Relaxed crystal structures

CaTcO3 (R-3c), relaxed in r2SCAN:
{"group": "R-3c", "cell": {"a": 5.536, "c": 13.201}, "sites": [["Ca", "6a", 0, 0, 0.25], ["Tc", "6b", 0, 0, 0], ["O", "18e", 0.417, 0, 0.25]]}

MgTcO3 (R3c), relaxed in r2SCAN:
{"group": "R3c", "cell": {"a": 5.141, "c": 13.848}, "sites": [["Mg", "6a", 0, 0, 0.286], ["Tc", "6a", 0, 0, -0.0101], ["O", "18b", 0.038, 0.3512, 0.0637]]}

PbTcO3 (R-3c), relaxed in r2SCAN:
{"group": "R-3c", "cell": {"a": 5.653, "c": 13.684}, "sites": [["Pb", "6a", 0, 0, 0.25], ["Tc", "6b", 0, 0, 0], ["O", "18e", 0.4541, 0, 0.25]]}

SrTcO3 (Cmc21), relaxed in r2SCAN:
{"group": "Cmc2_1", "cell": {"a": 5.631, "b": 9.791, "c": 9.357}, "sites": [["Sr", "4a", 0, 0.0179, 0.5], ["Sr", "4a", 0, 0.324, 0.2566], ["Tc", "4a", 0, 0.3559, 0.6229], ["Tc", "4a", 0, 0.3133, 0.8863], ["O", "4a", 0, 0.1759, 0.7232], ["O", "8b", 0.2437, 0.4139, 0.7706], ["O", "4a", 0, 0.5415, 0.5336], ["O", "8b", 0.2493, 0.2927, 0.4884]]}

SrTcO3 (Cmc21), relaxed in r2SCAN:
{"group": "Cmc2_1", "cell": {"a": 5.606, "b": 9.736, "c": 18.458}, "sites": [["Sr", "4a", 0, 0.3417, 0.751], ["Sr", "4a", 0, 0.6831, 0.6306], ["Sr", "4a", 0, 0.0169, 0.4999], ["Sr", "4a", 0, 0.3436, 0.3659], ["Tc", "4a", 0, 0.02, 0.6817], ["Tc", "4a", 0, 0.9876, 0.8172], ["Tc", "4a", 0, 0.3495, 0.5599], ["Tc", "4a", 0, 0.6801, 0.4394], ["O", "4a", 0, 0.8431, 0.7379], ["O", "8b", 0.2449, 0.084, 0.7553], ["O", "4a", 0, 0.2055, 0.6366], ["O", "8b", 0.2513, 0.9545, 0.6144], ["O", "4a", 0, 0.4917, 0.4822], ["O", "8b", 0.2517, 0.2426, 0.5088], ["O", "4a", 0, 0.8636, 0.3904], ["O", "8b", 0.249, 0.6167, 0.3697]]}

LiRuO3 (R3c), relaxed in r2SCAN:
{"group": "R3c", "cell": {"a": 5.013, "c": 13.25}, "sites": [["Li", "6a", 0, 0, 0.285], ["Ru", "6a", 0, 0, -0.0019], ["O", "18b", 0.0377, 0.3379, 0.0762]]}

SrTcO3 (Cmc21), relaxed in HSE06:
{"group": "Cmc2_1", "cell": {"a": 5.593, "b": 9.713, "c": 18.476}, "sites": [["Sr", "4a", 0, 0.3411, 0.751], ["Sr", "4a", 0, 0.6851, 0.6292], ["Sr", "4a", 0, 0.0194, 0.4997], ["Sr", "4a", 0, 0.3459, 0.3661], ["Tc", "4a", 0, 0.0212, 0.6803], ["Tc", "4a", 0, 0.9857, 0.818], ["Tc", "4a", 0, 0.3516, 0.5593], ["Tc", "4a", 0, 0.6823, 0.4394], ["O", "4a", 0, 0.846, 0.7369], ["O", "8b", 0.2403, 0.0818, 0.7554], ["O", "4a", 0, 0.2076, 0.6362], ["O", "8b", 0.2513, 0.9568, 0.6133], ["O", "4a", 0, 0.4939, 0.482], ["O", "8b", 0.2517, 0.2447, 0.5085], ["O", "4a", 0, 0.8661, 0.391], ["O", "8b", 0.249, 0.6194, 0.3697]]}

BiFeO3 (R3c), relaxed in HSE06:
{"group": "R3c", "cell": {"a": 5.578, "c": 13.983}, "sites": [["Bi", "6a", 0, 0, 0], ["Fe", "6a", 0, 0, 0.218], ["O", "18b", 0.4476, 0.0184, 0.9476]]}

SrTcO3 (Cmc21), relaxed in r2SCAN:
{"group": "Cmc2_1", "cell": {"a": 5.591, "b": 9.709, "c": 36.795}, "sites": [["Sr", "4a", 0, 0.6794, 0.7508], ["Sr", "4a", 0, 0.0221, 0.6898], ["Sr", "4a", 0, 0.3554, 0.6241], ["Sr", "4a", 0, 0.683, 0.5614], ["Sr", "4a", 0, 0.0175, 0.5007], ["Sr", "4a", 0, 0.3456, 0.4382], ["Sr", "4a", 0, 0.679, 0.3769], ["Sr", "4a", 0, 0.007, 0.3093], ["Tc", "4a", 0, 0.3249, 0.7841], ["Tc", "4a", 0, 0.3582, 0.7162], ["Tc", "4a", 0, 0.6888, 0.6551], ["Tc", "4a", 0, 0.0189, 0.5937], ["Tc", "4a", 0, 0.3504, 0.5313], ["Tc", "4a", 0, 0.6818, 0.469], ["Tc", "4a", 0, 0.0118, 0.4067], ["Tc", "4a", 0, 0.3433, 0.3453], ["O", "4a", 0, 0.1808, 0.7441], ["O", "8b", 0.2448, 0.4224, 0.7532], ["O", "4a", 0, 0.5434, 0.6931], ["O", "8b", 0.2507, 0.2926, 0.6824], ["O", "4a", 0, 0.8341, 0.617], ["O", "8b", 0.2507, 0.5839, 0.6284], ["O", "4a", 0, 0.2023, 0.5689], ["O", "8b", 0.2504, 0.9536, 0.5589], ["O", "4a", 0, 0.4986, 0.4937], ["O", "8b", 0.2496, 0.2475, 0.5036], ["O", "4a", 0, 0.8658, 0.445], ["O", "8b", 0.2505, 0.6161, 0.4343], ["O", "4a", 0, 0.1561, 0.368], ["O", "8b", 0.2508, 0.9065, 0.3801], ["O", "4a", 0, 0.5273, 0.3211], ["O", "8b", 0.2484, 0.2794, 0.3104]]}

SrReO3 (Cmc21), relaxed in r2SCAN:
{"group": "Cmc2_1", "cell": {"a": 5.623, "b": 9.778, "c": 18.471}, "sites": [["Sr", "4a", 0, 0.3416, 0.751], ["Sr", "4a", 0, 0.6818, 0.6323], ["Sr", "4a", 0, 0.0166, 0.5001], ["Sr", "4a", 0, 0.3429, 0.3649], ["Re", "4a", 0, 0.0199, 0.6825], ["Re", "4a", 0, 0.9878, 0.8167], ["Re", "4a", 0, 0.349, 0.5601], ["Re", "4a", 0, 0.6798, 0.4395], ["O", "4a", 0, 0.8405, 0.7381], ["O", "8b", 0.2483, 0.0861, 0.7555], ["O", "4a", 0, 0.2044, 0.6366], ["O", "8b", 0.2509, 0.9538, 0.6148], ["O", "4a", 0, 0.492, 0.4827], ["O", "8b", 0.2514, 0.2427, 0.5088], ["O", "4a", 0, 0.8635, 0.3905], ["O", "8b", 0.2489, 0.6158, 0.3697]]}

SrReO3 (Cmc21), relaxed in r2SCAN:
{"group": "Cmc2_1", "cell": {"a": 5.618, "b": 9.815, "c": 18.998}, "sites": [["Sr", "4a", 0, 0.3421, 0.751], ["Sr", "4a", 0, 0.6912, 0.628], ["Sr", "4a", 0, 0.0241, 0.4991], ["Sr", "4a", 0, 0.3495, 0.3608], ["Re", "4a", 0, 0.027, 0.6754], ["Re", "4a", 0, 0.9842, 0.8203], ["Re", "4a", 0, 0.3553, 0.5562], ["Re", "4a", 0, 0.6836, 0.4392], ["O", "4a", 0, 0.8544, 0.7338], ["O", "8b", 0.2329, 0.081, 0.755], ["O", "4a", 0, 0.2218, 0.6385], ["O", "8b", 0.2532, 0.9732, 0.6062], ["O", "4a", 0, 0.4872, 0.4734], ["O", "8b", 0.2555, 0.2376, 0.5124], ["O", "4a", 0, 0.8754, 0.3967], ["O", "8b", 0.2478, 0.6335, 0.3656]]}

SrTcO3 (I4/mcm), relaxed in r2SCAN:
{"group": "I4/mcm", "cell": {"a": 5.571, "c": 7.975}, "sites": [["Sr", "4b", 0, 0.5, 0.25], ["Tc", "4c", 0, 0, 0], ["O", "4a", 0, 0, 0.25], ["O", "8h", 0.2119, 0.7119, 0]]}
